Relaxed point defects in Ga3AlO6 (P-1)

Each is one defect in a periodic cell, named by the atoms that it adds and removes. Nearby atoms may have rearranged, and its site needn't be the most stable one. Unless it was free, the lattice is the bulk crystal's, which may come from another functional.

Ga in place of one O atom (Al10Ga31O59, charge -3), loosely relaxed in r2SCAN:
100
Lattice="4.5004 7.4543 5.6025 7.4972 -4.6652 5.5853 9.0047 -1.3901 -5.5928" pbc="T T T"
O 7.447 -1.056 -4.239
O 10.465 -1.125 -4.139
O 12.07 -2.563 -2.17
Ga 6.087 0.614 -1.694
Ga 9.062 0.726 -1.666
Ga 11.981 0.66 -1.451
O 4.551 -0.346 -1.392
O 7.574 -0.384 -1.317
O 10.449 -0.395 -1.204
O 13.513 -0.413 -1.22
Ga 10.491 -2.256 -1.065
Al 7.526 -2.21 -0.977
Al 13.511 -2.221 -1.006
Ga 12.015 3.847 -1.033
O 13.524 -4.042 -0.375
O 6.057 1.97 -0.431
O 9.072 2.061 -0.339
O 11.979 2.048 -0.107
O 14.936 -2.079 0.338
O 12.035 -2.048 0.318
O 8.946 -2.106 0.356
O 6.052 -2.024 0.357
O 13.573 4.064 0.423
O 10.444 4.029 0.45
Al 4.6 2.199 0.79
Ga 11.973 -3.902 1.024
Al 14.934 -3.89 0.973
Ga 7.578 2.191 1.026
Al 10.533 2.237 1.097
Ga 13.51 2.218 1.117
O 7.534 0.288 1.339
O 4.504 0.358 1.291
O 10.515 0.383 1.339
O 13.574 0.31 1.396
Ga 3.012 -0.675 1.649
Ga 5.996 -0.658 1.636
Ga 9.052 -0.717 1.571
Ga 12.025 -0.652 1.551
Ga 15.101 -0.72 1.608
Ga 10.475 5.353 1.711
Ga 13.438 5.376 1.704
O 10.409 -3.606 2.098
O 13.502 -3.559 2.136
O 6.024 2.546 2.055
O 7.574 -3.533 2.207
O 16.235 -3.526 2.179
O 9.079 2.539 2.212
O 15.115 2.516 2.151
O 11.959 2.601 2.266
Ga 3.009 3.217 2.273
O 9.058 -1.211 3.31
O 11.956 -1.167 3.273
O 5.925 -1.177 3.395
O 15.1 -1.098 3.417
O 7.445 4.934 3.444
O 10.582 4.911 3.484
O 13.427 4.856 3.452
O 17.884 -0.859 3.561
O 4.653 5.159 3.569
Ga 5.852 2.149 3.849
Ga 10.559 -3.976 3.874
Ga 17.999 2.049 3.928
Ga 15.019 2.084 3.916
Ga 7.567 -4.047 3.963
Ga 8.954 2.007 3.976
Ga 11.966 2.084 4.01
O 7.373 1.11 4.093
O 13.509 1.114 4.14
O 10.494 1.024 4.184
O 19.521 1.116 4.292
Ga 13.504 -0.792 4.407
O 16.484 1.116 4.362
Ga 7.499 -0.793 4.458
Al 10.506 -0.825 4.466
Ga 9.003 5.229 4.55
Al 16.489 -0.731 4.657
Al 6.056 5.3 4.671
O 10.68 -2.607 5.045
O 6.044 3.435 5.229
O 8.94 3.389 5.24
O 7.438 -2.686 5.256
O 12.041 3.435 5.273
O 14.942 3.373 5.252
O 8.957 -0.481 5.621
O 12.094 -0.608 5.672
O 15.067 -0.6 5.921
O 7.491 5.401 5.973
Al 7.521 3.513 6.576
Al 13.446 3.51 6.615
Ga 8.876 -2.464 6.657
Ga 10.509 3.594 6.695
O 7.588 1.681 6.904
O 13.39 1.67 6.913
O 10.512 1.765 6.907
O 16.456 1.68 7.026
Ga 14.901 0.705 7.245
Ga 9.128 0.54 7.266
Ga 11.864 0.5 7.274
O 8.926 3.933 7.761
O 13.601 2.483 9.963

Ga in place of one O atom (Al10Ga31O59, charge +2, atomic moments summing to 0.8 μB), loosely relaxed in r2SCAN:
100
Lattice="4.5004 7.4543 5.6025 7.4972 -4.6652 5.5853 9.0047 -1.3901 -5.5928" pbc="T T T"
O 7.504 -1.059 -4.299
O 12.082 -2.55 -2.16
Ga 6.034 0.606 -1.7
Ga 9.009 0.684 -1.659
O 4.479 -0.302 -1.364
O 7.536 -0.371 -1.344
O 10.457 -0.393 -1.3
O 13.604 -0.435 -1.238
Ga 12.041 0.467 -1.233
Ga 10.491 -2.277 -1.073
Al 13.534 -2.256 -1.006
Al 7.516 -2.198 -1.012
Ga 12.005 3.98 -0.874
O 13.538 -4.039 -0.364
O 6.029 1.976 -0.41
O 9.089 2.04 -0.368
O 11.975 2.04 -0.18
O 8.963 -2.068 0.341
O 14.992 -2.089 0.337
O 6.025 -1.979 0.322
O 12.049 -2.017 0.335
O 10.459 4.032 0.342
O 13.566 4.092 0.329
Al 4.655 2.118 0.789
Ga 11.998 -3.88 1.045
Al 14.987 -3.888 0.987
Ga 7.549 2.187 1.048
Al 10.509 2.192 1.059
Ga 13.504 2.207 1.125
O 1.548 0.346 1.421
O 7.526 0.307 1.374
O 10.51 0.345 1.351
O 13.487 0.293 1.41
O 4.479 0.395 1.355
Ga 5.991 -0.657 1.64
Ga 9.029 -0.729 1.633
Ga 15.003 -0.731 1.608
Ga 3.032 -0.722 1.655
Ga 11.977 -0.724 1.688
Ga 10.524 5.36 1.673
Ga 13.514 5.42 1.673
O 10.437 -3.514 2.148
O 13.566 -3.538 2.143
O 16.458 -3.548 2.137
O 5.908 2.524 2.11
O 15.069 2.549 2.174
O 9.072 2.565 2.17
O 11.937 2.596 2.207
Ga 2.994 3.477 2.695
O 18.071 -1.226 3.346
O 5.941 -1.191 3.391
O 9.074 -1.175 3.42
O 11.945 -1.192 3.447
O 15.112 -1.163 3.396
O 4.413 4.825 3.358
O 7.404 4.903 3.413
O 10.559 4.924 3.446
O 13.441 4.881 3.413
Ga 7.506 -3.991 3.891
Ga 10.461 -3.982 3.915
Ga 15.035 2.028 3.936
Ga 5.98 2.106 3.908
Ga 9.025 2.072 3.937
Ga 17.973 2.117 3.911
Ga 11.99 2.115 3.962
O 16.541 0.995 4.223
O 7.491 1.098 4.161
O 13.494 1.076 4.211
O 10.518 1.042 4.263
Ga 7.483 -0.791 4.476
Ga 13.547 -0.809 4.469
Ga 8.984 5.251 4.523
Al 10.502 -0.783 4.562
Al 16.515 -0.824 4.581
Al 6.014 5.249 4.605
O 7.454 -2.678 5.216
O 5.996 3.445 5.22
O 8.94 3.407 5.243
O 10.545 -2.639 5.281
O 12.037 3.448 5.251
O 14.975 3.361 5.254
O 11.966 -0.678 5.932
O 9.006 -0.59 5.868
O 15.044 -0.631 5.903
O 7.446 5.416 5.94
Ga 8.909 -2.494 6.496
Al 7.479 3.596 6.578
Ga 10.493 3.646 6.638
Al 13.495 3.595 6.593
O 7.449 1.759 6.884
O 10.498 1.753 6.926
O 13.513 1.758 6.916
O 16.506 1.686 6.978
Ga 8.959 0.801 7.143
Ga 12.019 0.772 7.136
Ga 14.989 0.696 7.225
O 8.916 3.942 7.728
O 12.061 3.941 7.746
O 13.477 2.41 9.84
O 10.48 2.495 9.758

Ga in place of one O atom (Al10Ga31O59, charge +4, atomic moments summing to 0.7 μB), loosely relaxed in r2SCAN:
100
Lattice="4.5004 7.4543 5.6025 7.4972 -4.6652 5.5853 9.0047 -1.3901 -5.5928" pbc="T T T"
O 7.467 -1.023 -4.346
O 12.067 -2.596 -2.184
Ga 6.037 0.646 -1.727
Ga 9.029 0.677 -1.683
O 10.577 -0.306 -1.505
O 7.533 -0.356 -1.395
O 13.487 -0.379 -1.403
O 4.488 -0.289 -1.412
Ga 10.451 -2.261 -1.185
Al 13.554 -2.231 -1.107
Al 7.496 -2.186 -1.048
Ga 12.01 4.188 -0.846
O 13.5 -3.99 -0.378
Ga 12.008 0.037 -0.376
O 11.966 1.946 -0.387
O 6.055 1.969 -0.377
O 9.11 2.034 -0.374
O 6.033 -1.979 0.269
O 9.001 -2.036 0.268
O 14.971 -2.043 0.286
O 12.028 -1.894 0.292
O 10.496 4.029 0.331
O 13.537 4.102 0.319
Al 4.677 2.098 0.821
Ga 11.979 -3.907 0.991
Al 14.95 -3.839 0.96
Al 10.497 2.197 1.018
Ga 7.556 2.156 1.075
Ga 13.548 2.223 1.105
O 10.638 0.246 1.244
O 13.371 0.213 1.3
O 4.497 0.37 1.328
O 1.531 0.334 1.379
O 7.568 0.276 1.37
Ga 9.06 -0.762 1.631
Ga 3.033 -0.706 1.643
Ga 6.012 -0.674 1.592
Ga 14.988 -0.723 1.596
Ga 13.482 5.464 1.641
Ga 10.502 5.385 1.667
Ga 11.982 -0.942 1.927
O 16.43 -3.528 2.11
O 7.583 -3.444 2.077
O 10.459 -3.438 2.128
O 13.514 -3.446 2.113
O 5.937 2.506 2.128
O 11.955 2.523 2.112
O 9.107 2.5 2.161
O 15.07 2.513 2.178
Ga 2.96 3.411 3.271
O 5.954 -1.182 3.351
O 18.105 -1.234 3.359
O 9.112 -1.136 3.447
O 15.098 -1.143 3.39
O 4.365 4.811 3.399
O 7.393 4.89 3.417
O 10.549 4.902 3.415
O 13.408 4.885 3.359
O 11.957 -1.26 3.646
Ga 7.539 -3.918 3.819
Ga 10.474 -3.955 3.911
Ga 15.047 2.002 3.946
Ga 5.952 2.088 3.922
Ga 9.034 2.064 3.946
Ga 11.998 2.109 3.916
Ga 17.95 2.19 3.87
O 16.575 0.993 4.218
O 7.489 1.104 4.193
O 13.493 1.051 4.18
O 10.536 1.032 4.264
Ga 7.481 -0.77 4.451
Ga 8.985 5.261 4.511
Ga 13.595 -0.806 4.571
Al 16.51 -0.824 4.581
Al 6.032 5.268 4.617
Al 10.491 -0.774 4.694
O 7.437 -2.638 5.174
O 5.967 3.441 5.236
O 8.941 3.409 5.231
O 12.054 3.448 5.201
O 14.987 3.377 5.231
O 10.521 -2.661 5.351
O 15.067 -0.635 5.921
O 7.429 5.424 5.928
O 9.078 -0.627 5.99
O 11.907 -0.711 6.073
Ga 8.849 -2.531 6.468
Al 13.505 3.611 6.542
Al 7.492 3.6 6.568
Ga 10.504 3.645 6.595
O 7.442 1.759 6.9
O 10.501 1.759 6.948
O 13.504 1.768 6.911
O 16.483 1.686 6.954
Ga 14.97 0.701 7.242
Ga 8.96 0.82 7.168
Ga 12.013 0.774 7.186
O 8.926 3.974 7.69
O 10.488 2.611 9.696
O 13.47 2.431 9.796

Ga in place of one O atom (Al10Ga31O59, charge -2, atomic moments summing to 0.6 μB), loosely relaxed in r2SCAN:
100
Lattice="4.5004 7.4543 5.6025 7.4972 -4.6652 5.5853 9.0047 -1.3901 -5.5928" pbc="T T T"
O 7.449 -1.061 -4.248
O 10.464 -1.127 -4.143
O 12.074 -2.553 -2.164
Ga 6.083 0.601 -1.706
Ga 9.046 0.704 -1.652
Ga 12.035 0.632 -1.454
O 4.54 -0.333 -1.38
O 7.566 -0.391 -1.314
O 10.473 -0.377 -1.224
O 13.553 -0.421 -1.213
Ga 10.494 -2.249 -1.059
Al 7.525 -2.211 -0.982
Al 13.518 -2.227 -1.003
Ga 12.031 3.856 -1.008
O 13.524 -4.039 -0.374
O 6.06 1.959 -0.437
O 9.07 2.052 -0.344
O 11.978 2.036 -0.124
O 14.949 -2.085 0.34
O 12.036 -2.043 0.323
O 8.954 -2.101 0.359
O 6.044 -2.008 0.354
O 10.453 4.024 0.408
O 13.565 4.062 0.423
Al 4.627 2.174 0.758
Ga 11.974 -3.901 1.026
Al 14.944 -3.894 0.98
Ga 7.569 2.195 1.029
Al 10.529 2.221 1.078
Ga 13.507 2.215 1.121
O 7.526 0.297 1.348
O 4.487 0.38 1.311
O 10.505 0.373 1.348
O 13.554 0.306 1.404
Ga 9.038 -0.721 1.589
Ga 12.01 -0.665 1.579
Ga 15.079 -0.724 1.608
Ga 5.986 -0.648 1.639
Ga 3.003 -0.684 1.654
Ga 10.476 5.343 1.69
Ga 13.439 5.376 1.706
O 10.413 -3.598 2.108
O 13.508 -3.558 2.134
O 5.981 2.539 2.057
O 7.575 -3.527 2.205
O 16.252 -3.533 2.19
O 15.106 2.522 2.162
O 9.076 2.552 2.194
O 11.95 2.595 2.253
Ga 2.979 3.261 2.31
O 9.059 -1.204 3.337
O 11.95 -1.174 3.307
O 5.927 -1.183 3.392
O 15.096 -1.111 3.412
O 7.442 4.935 3.437
O 17.914 -1.001 3.497
O 10.577 4.918 3.47
O 13.433 4.864 3.455
O 4.655 5.158 3.572
Ga 10.546 -3.964 3.884
Ga 15.031 2.061 3.925
Ga 18.001 2.07 3.924
Ga 5.883 2.157 3.865
Ga 7.557 -4.047 3.96
Ga 8.974 2.028 3.961
Ga 11.976 2.093 4.003
O 7.399 1.116 4.091
O 10.501 1.031 4.2
O 13.509 1.105 4.155
O 16.511 1.073 4.314
O 19.505 1.107 4.267
Ga 13.51 -0.793 4.424
Ga 7.492 -0.791 4.467
Al 10.502 -0.812 4.491
Ga 9 5.235 4.538
Al 16.505 -0.767 4.622
Al 6.057 5.308 4.667
O 10.66 -2.61 5.094
O 6.043 3.444 5.236
O 8.941 3.397 5.24
O 7.44 -2.685 5.257
O 12.04 3.444 5.267
O 14.952 3.366 5.252
O 12.091 -0.642 5.715
O 8.945 -0.47 5.652
O 15.063 -0.61 5.913
O 7.487 5.406 5.971
Al 7.512 3.536 6.579
Al 13.451 3.516 6.615
Ga 8.882 -2.475 6.655
Ga 10.512 3.618 6.688
O 7.558 1.703 6.901
O 13.389 1.673 6.909
O 10.515 1.785 6.903
O 16.46 1.674 7.005
Ga 9.099 0.627 7.211
Ga 14.903 0.706 7.237
Ga 11.867 0.526 7.283
O 8.925 3.942 7.754
O 13.593 2.491 9.965

Al in place of one O atom (Al11Ga30O59, charge +1), loosely relaxed in r2SCAN:
100
Lattice="4.5004 7.4543 5.6025 7.4972 -4.6652 5.5853 9.0047 -1.3901 -5.5928" pbc="T T T"
O 7.511 -1.076 -4.295
O 12.098 -2.567 -2.154
Ga 6.045 0.604 -1.684
Ga 9.044 0.652 -1.624
O 4.488 -0.32 -1.373
Ga 12.1 0.467 -1.389
O 7.542 -0.383 -1.322
O 10.485 -0.414 -1.215
Ga 10.509 -2.283 -1.06
O 13.637 -0.497 -1.124
Al 13.547 -2.288 -0.981
Al 7.525 -2.205 -1.004
Ga 12.001 3.99 -0.821
O 13.552 -4.063 -0.356
O 6.011 1.983 -0.41
O 9.081 2.046 -0.365
O 11.964 2.083 -0.139
O 8.953 -2.082 0.349
O 6.024 -1.988 0.337
O 10.432 4.056 0.342
O 13.583 4.114 0.321
O 12.057 -2.054 0.355
O 15.004 -2.118 0.368
Al 4.596 2.133 0.776
Al 15.037 -3.9 1.012
Ga 7.517 2.192 1.049
Ga 12.012 -3.893 1.057
Al 10.506 2.201 1.057
Ga 13.482 2.213 1.115
O 7.507 0.312 1.359
O 13.486 0.311 1.448
O 1.564 0.353 1.416
O 4.475 0.391 1.351
O 10.492 0.365 1.372
Ga 9.015 -0.718 1.609
Ga 11.967 -0.704 1.643
Ga 14.989 -0.734 1.6
Ga 3.026 -0.721 1.661
Ga 5.981 -0.659 1.654
Ga 10.526 5.364 1.689
Ga 13.542 5.442 1.68
O 10.44 -3.544 2.135
O 5.87 2.534 2.097
O 13.579 -3.574 2.151
O 16.444 -3.561 2.19
O 9.052 2.579 2.162
O 11.928 2.634 2.223
O 15.062 2.553 2.163
Al 2.962 3.592 2.793
O 18.103 -1.255 3.323
O 4.345 4.782 3.303
O 5.948 -1.224 3.397
O 9.06 -1.192 3.373
O 11.943 -1.169 3.405
O 15.101 -1.151 3.396
O 7.4 4.896 3.411
O 13.453 4.885 3.418
O 10.564 4.919 3.458
Ga 7.526 -3.958 3.936
Ga 10.467 -3.993 3.905
Ga 15.036 2.028 3.923
Ga 5.912 2.098 3.899
Ga 8.997 2.062 3.926
Ga 17.985 2.104 3.91
Ga 11.983 2.118 3.96
O 7.449 1.107 4.112
O 16.543 0.988 4.209
O 10.509 1.051 4.231
O 13.492 1.088 4.217
Ga 7.49 -0.796 4.481
Al 10.484 -0.788 4.512
Ga 13.521 -0.805 4.454
Ga 8.984 5.242 4.529
Al 16.498 -0.827 4.583
Al 6.018 5.249 4.609
O 10.582 -2.629 5.185
O 8.932 3.399 5.239
O 14.978 3.352 5.248
O 5.986 3.452 5.209
O 7.508 -2.67 5.268
O 12.037 3.443 5.26
O 8.965 -0.496 5.744
O 11.962 -0.659 5.893
O 15.033 -0.628 5.898
O 7.452 5.411 5.94
Ga 9.059 -2.372 6.648
Al 7.471 3.59 6.572
Al 13.495 3.588 6.601
Ga 10.496 3.643 6.651
O 7.44 1.758 6.885
O 10.491 1.754 6.913
O 13.513 1.752 6.915
O 16.504 1.674 6.978
Ga 8.953 0.787 7.097
Ga 12.015 0.775 7.099
Ga 14.986 0.689 7.225
O 8.911 3.931 7.728
O 12.062 3.918 7.764
O 13.48 2.391 9.816
O 10.498 2.491 9.758

Al in place of one O atom (Al11Ga30O59, charge +3), loosely relaxed in r2SCAN:
100
Lattice="4.5004 7.4543 5.6025 7.4972 -4.6652 5.5853 9.0047 -1.3901 -5.5928" pbc="T T T"
O 7.508 -1.052 -4.332
O 8.946 -2.455 -2.263
O 12.037 -2.44 -2.09
Ga 5.837 0.723 -1.651
Ga 11.993 0.662 -1.663
Ga 8.882 0.738 -1.639
O 10.429 -0.249 -1.436
O 7.378 -0.287 -1.336
O 13.491 -0.336 -1.288
O 4.223 -0.192 -1.311
Al 7.48 -2.119 -1.102
Ga 12.01 3.871 -1.05
Al 13.508 -2.157 -0.975
Ga 10.44 -2.11 -1.041
O 13.504 -4.021 -0.392
O 5.946 2.025 -0.289
O 9.037 2.049 -0.319
O 12.005 2.007 -0.341
Al 3.175 0.099 0.192
O 14.918 -2.073 0.335
O 5.921 -1.971 0.288
O 8.89 -1.991 0.254
O 12.033 -1.96 0.319
O 10.491 4.021 0.331
O 13.642 4.04 0.309
Al 14.964 -3.888 0.981
Ga 11.998 -3.844 0.982
Al 10.495 2.189 0.996
Ga 13.461 2.165 1.033
O 1.62 0.312 1.137
Ga 7.525 2.202 1.054
Al 4.561 2.288 1.102
O 10.491 0.35 1.344
O 4.466 0.416 1.34
O 16.487 0.134 1.369
O 7.515 0.306 1.451
O 13.547 0.311 1.457
Ga 9.02 -0.725 1.629
Ga 5.946 -0.634 1.623
Ga 10.518 5.375 1.606
Ga 13.564 5.463 1.57
Ga 14.962 -0.855 1.709
Ga 11.987 -0.671 1.674
O 10.398 -3.386 1.912
O 11.954 2.561 2.133
O 15.197 2.573 2.134
O 13.513 -3.524 2.152
O 16.393 -3.497 2.154
O 3.059 2.611 2.184
O 5.989 2.582 2.21
O 9.079 2.573 2.171
O 9.147 -1.328 3.424
O 11.935 -1.175 3.45
O 17.968 -1.19 3.443
O 5.895 -1.127 3.394
O 4.602 5.007 3.424
O 7.382 4.989 3.424
O 10.524 4.963 3.395
O 15.065 -1.201 3.485
Ga 9.887 -3.383 3.61
Ga 7.642 -4.008 3.894
Ga 6.005 1.958 3.919
Ga 9.033 2.038 3.902
Ga 11.991 2.107 3.9
Ga 15.032 2.004 3.978
Ga 18.045 2.065 3.964
O 7.543 1.014 4.231
O 16.551 1.018 4.222
O 13.49 1.079 4.176
O 10.525 1.043 4.259
Ga 8.988 5.301 4.439
Ga 7.472 -0.877 4.515
Ga 13.508 -0.812 4.557
Al 16.521 -0.815 4.6
Al 10.556 -0.749 4.639
Al 5.986 5.032 4.58
O 14.928 3.424 5.149
O 8.893 3.388 5.234
O 11.997 3.484 5.151
O 7.398 -2.651 5.254
O 10.581 -2.717 5.288
O 6.102 3.328 5.255
O 7.385 5.692 5.833
O 9.08 -0.656 5.889
O 15.038 -0.582 5.936
O 11.953 -0.611 5.971
Al 7.514 3.168 6.463
Al 13.432 3.62 6.451
Ga 10.5 3.634 6.56
Ga 8.952 -2.435 6.716
O 13.471 1.813 6.884
O 10.436 1.747 6.967
O 16.492 1.728 6.972
Ga 11.992 0.787 7.219
Ga 14.955 0.771 7.216
Ga 9.032 0.588 7.267
O 8.764 4.001 7.711
O 11.994 3.974 7.675
Ga 7.437 5.437 7.671
O 10.57 2.488 9.731

Al in place of one O atom (Al11Ga30O59, charge +5), loosely relaxed in r2SCAN:
100
Lattice="4.5004 7.4543 5.6025 7.4972 -4.6652 5.5853 9.0047 -1.3901 -5.5928" pbc="T T T"
O 7.549 -1.042 -4.281
O 10.685 -1.055 -4.03
Ga 11.829 -0.438 -2.371
O 12.081 -2.356 -2.161
Ga 6.029 0.628 -1.625
Ga 9.021 0.741 -1.601
O 4.464 -0.307 -1.305
O 7.54 -0.328 -1.231
O 10.46 -0.333 -1.229
Al 7.511 -2.183 -1.035
Ga 10.392 -2.216 -0.895
Ga 11.958 3.928 -0.937
Al 13.518 -2.171 -0.837
O 12.377 2.087 -0.492
O 13.569 -3.97 -0.342
O 5.958 2.002 -0.308
O 9.019 2.077 -0.295
O 6.015 -2.059 0.237
O 13.677 4.118 0.331
O 8.911 -2.005 0.409
O 12.061 -1.963 0.354
O 14.97 -2.008 0.405
O 10.466 3.995 0.391
Al 4.493 2.183 0.859
Ga 7.482 2.277 0.975
Al 15.011 -3.858 1.07
Ga 12.022 -3.844 1.09
Al 10.344 2.235 1.135
Ga 13.4 2.276 1.172
O 4.474 0.28 1.405
O 10.428 0.417 1.368
O 13.522 0.38 1.351
Ga 3.067 -0.967 1.533
Ga 5.955 -0.895 1.567
Ga 11.967 -0.576 1.624
O 7.349 0.381 1.612
Ga 10.551 5.389 1.648
Ga 8.971 -0.66 1.717
Ga 15.022 -0.625 1.671
Ga 13.552 5.437 1.698
O 10.447 -3.457 2.138
O 15.09 2.53 2.101
O 16.502 -3.56 2.182
O 13.577 -3.544 2.203
O 7.523 -3.398 2.171
O 8.916 2.574 2.241
O 11.85 2.58 2.166
O 3.145 2.534 2.25
O 5.729 2.574 2.274
Ga 6.137 1.05 3.232
O 11.933 -1.096 3.4
O 15.076 -1.124 3.437
O 4.667 4.825 3.398
O 7.381 4.949 3.423
O 10.581 4.908 3.412
O 13.456 4.897 3.442
O 9.048 -1.101 3.493
O 17.967 -1.149 3.479
O 5.933 -0.904 3.453
Al 4.282 3.05 3.599
Ga 7.485 -3.889 3.919
Ga 10.525 -3.874 3.896
Ga 15.021 2.091 3.935
Ga 8.964 2.082 4.011
Ga 11.963 2.136 3.959
Ga 18.012 2.122 3.999
O 13.485 1.139 4.183
O 4.487 1.231 4.173
O 10.488 1.1 4.315
O 16.527 1.079 4.262
O 7.47 1.121 4.427
Ga 8.999 5.209 4.424
Ga 13.498 -0.757 4.474
Al 6.024 5.532 4.521
Al 16.505 -0.765 4.579
Al 10.53 -0.728 4.575
Ga 7.581 -0.779 4.7
O 7.457 -2.624 5.29
O 10.536 -2.593 5.263
O 8.952 3.409 5.318
O 14.986 3.414 5.27
O 12.057 3.457 5.266
O 11.966 -0.635 5.931
O 14.998 -0.566 5.921
O 7.345 5.229 5.862
O 9.089 -0.589 5.999
Ga 8.987 -2.432 6.588
Ga 10.549 3.568 6.612
Al 13.482 3.63 6.636
Al 7.67 3.572 6.767
O 16.527 1.72 7.001
O 7.535 1.796 6.992
O 13.494 1.817 6.976
Ga 12.041 0.749 7.149
O 10.514 1.733 7.066
Ga 14.989 0.768 7.22
Ga 9.002 0.727 7.321
O 9.012 4.143 7.828
O 10.523 2.49 9.8
O 13.506 2.607 9.903

Al in place of one O atom (Al11Ga30O59, charge -1), loosely relaxed in r2SCAN:
100
Lattice="4.5004 7.4543 5.6025 7.4972 -4.6652 5.5853 9.0047 -1.3901 -5.5928" pbc="T T T"
O 7.429 -1.031 -4.293
O 12.065 -2.512 -2.134
O 8.962 -2.438 -2.132
Ga 6.088 0.771 -1.655
Ga 9.041 0.775 -1.651
Ga 12.087 0.939 -1.695
O 4.645 -0.28 -1.477
O 10.574 -0.189 -1.404
O 13.394 -0.358 -1.285
O 7.563 -0.276 -1.303
Al 13.486 -2.174 -0.956
Al 7.498 -2.109 -1.001
Ga 10.527 -2.058 -1.021
Ga 11.91 3.841 -1.016
O 13.546 -3.976 -0.373
O 5.99 2.042 -0.258
O 9.02 2.075 -0.305
O 11.878 2.007 -0.137
O 6.05 -1.964 0.328
O 13.538 4.094 0.342
O 14.985 -2.005 0.363
O 8.968 -1.935 0.354
O 12.055 -1.949 0.36
O 10.4 4.046 0.384
Al 4.449 2.198 0.925
Al 15.001 -3.861 0.968
Ga 11.989 -3.797 1.086
O 1.467 0.104 1.124
Ga 7.525 2.246 1.072
Al 10.49 2.228 1.082
Ga 13.484 2.227 1.056
O 4.58 0.37 1.283
O 13.565 0.343 1.374
O 10.511 0.395 1.391
O 7.528 0.365 1.451
Ga 6.039 -0.676 1.644
Ga 15.061 -0.685 1.695
Ga 3.112 -0.611 1.741
Ga 9.045 -0.646 1.697
Ga 12.026 -0.608 1.664
Ga 10.43 5.399 1.667
Ga 13.357 5.376 1.722
O 16.462 -3.608 2.115
O 13.598 -3.464 2.144
O 10.453 -3.412 2.148
O 2.994 2.208 2.06
O 15.066 2.579 2.104
O 7.54 -3.424 2.186
O 9.061 2.559 2.216
O 11.955 2.644 2.225
O 5.97 2.586 2.367
O 17.839 -1.207 3.428
O 11.987 -1.091 3.423
O 5.936 -0.99 3.446
Al 5.844 4.158 3.416
O 7.546 4.843 3.365
O 10.591 4.948 3.433
O 15.042 -1.168 3.46
O 9.114 -1.125 3.45
O 4.015 4.129 3.451
Ga 10.453 -4.072 3.935
Ga 17.921 2.139 3.92
Ga 15.002 2.18 3.918
Ga 9.061 2.11 3.986
Ga 12.007 2.17 3.999
O 13.513 1.136 4.121
Ga 6.019 1.692 4.072
O 19.316 1.02 4.154
O 16.442 1.081 4.238
O 7.636 0.997 4.284
O 10.547 1.085 4.305
Ga 7.557 -0.9 4.542
Ga 9.02 5.332 4.532
Al 10.551 -0.776 4.6
Al 16.466 -0.759 4.609
Ga 13.492 -0.731 4.576
O 6.071 3.326 5.083
Al 6.049 6.458 5.128
O 7.439 -2.698 5.212
O 10.588 -2.572 5.179
O 14.995 3.536 5.199
O 12.024 3.553 5.237
O 8.968 3.449 5.28
O 11.974 -0.628 5.945
O 15.023 -0.565 5.939
O 9.075 -0.617 5.958
O 7.456 5.507 5.974
Ga 8.981 -2.512 6.526
Al 7.492 3.622 6.547
O 13.514 1.978 6.647
Al 13.505 3.747 6.602
Ga 10.521 3.615 6.676
O 7.529 1.772 6.929
O 16.453 1.763 6.938
O 10.567 1.713 7.02
Ga 14.859 0.863 7.2
Ga 9.035 0.723 7.268
Ga 12.166 0.772 7.307
O 8.919 4.015 7.733
Ga 12.032 3.185 9.475

Al in place of one O atom (Al11Ga30O59, charge +2, atomic moments summing to 0.7 μB), loosely relaxed in r2SCAN:
100
Lattice="4.5004 7.4543 5.6025 7.4972 -4.6652 5.5853 9.0047 -1.3901 -5.5928" pbc="T T T"
O 7.512 -1.082 -4.299
O 12.094 -2.554 -2.15
Ga 6.034 0.609 -1.686
Ga 9.011 0.659 -1.635
O 4.48 -0.311 -1.365
Ga 12.062 0.41 -1.414
O 7.528 -0.383 -1.329
O 10.458 -0.416 -1.266
O 13.631 -0.465 -1.2
Ga 10.498 -2.292 -1.058
Al 13.549 -2.275 -0.987
Al 7.519 -2.207 -1.003
Ga 12 4.051 -0.809
O 13.548 -4.051 -0.353
O 6.015 1.984 -0.4
O 9.086 2.047 -0.378
O 11.963 2.049 -0.266
O 8.96 -2.076 0.35
O 6.024 -1.984 0.329
O 12.057 -2.036 0.347
O 10.444 4.044 0.333
O 13.572 4.099 0.317
O 15.003 -2.105 0.354
Al 4.629 2.119 0.809
Al 15.012 -3.902 1.005
Al 10.504 2.178 1.022
Ga 12.006 -3.886 1.057
Ga 7.533 2.187 1.052
Ga 13.498 2.186 1.076
O 1.556 0.331 1.424
O 7.521 0.307 1.373
O 10.5 0.347 1.35
O 13.483 0.294 1.417
O 4.483 0.385 1.364
Ga 9.024 -0.73 1.636
Ga 14.989 -0.739 1.607
Ga 3.036 -0.73 1.662
Ga 5.993 -0.665 1.655
Ga 11.969 -0.717 1.67
Ga 10.523 5.36 1.688
Ga 13.53 5.415 1.689
O 5.901 2.524 2.115
O 13.575 -3.558 2.152
O 16.447 -3.562 2.172
O 10.441 -3.522 2.151
O 9.071 2.57 2.152
O 11.938 2.589 2.163
O 15.052 2.556 2.159
Al 2.954 3.671 2.859
O 18.1 -1.23 3.305
O 4.337 4.801 3.309
O 5.955 -1.217 3.402
O 9.073 -1.182 3.417
O 11.943 -1.179 3.439
O 15.106 -1.159 3.396
O 7.4 4.899 3.413
O 13.444 4.867 3.423
O 10.561 4.906 3.453
Ga 7.521 -3.953 3.912
Ga 10.463 -3.982 3.922
Ga 15.029 2.028 3.921
Ga 5.976 2.093 3.908
Ga 9.025 2.074 3.92
Ga 11.992 2.125 3.929
Ga 17.968 2.13 3.906
O 10.523 1.05 4.248
O 16.541 0.994 4.206
O 7.494 1.094 4.157
O 13.488 1.079 4.216
Ga 7.494 -0.802 4.496
Ga 13.534 -0.811 4.461
Ga 8.986 5.247 4.525
Al 10.498 -0.784 4.557
Al 16.494 -0.817 4.583
Al 6.027 5.26 4.611
O 8.933 3.402 5.238
O 12.039 3.438 5.247
O 5.985 3.454 5.203
O 7.496 -2.674 5.26
O 10.558 -2.639 5.267
O 14.98 3.35 5.255
O 9.011 -0.558 5.853
O 15.034 -0.629 5.899
O 7.445 5.415 5.938
O 11.931 -0.68 5.956
Ga 8.983 -2.455 6.605
Al 7.469 3.603 6.573
Al 13.5 3.595 6.599
Ga 10.494 3.651 6.64
O 7.421 1.772 6.88
O 10.494 1.763 6.916
O 13.524 1.761 6.921
O 16.507 1.678 6.977
Ga 8.939 0.837 7.094
Ga 12.025 0.798 7.098
Ga 14.992 0.69 7.228
O 8.907 3.941 7.722
O 12.063 3.934 7.75
O 10.487 2.521 9.745
O 13.473 2.403 9.824
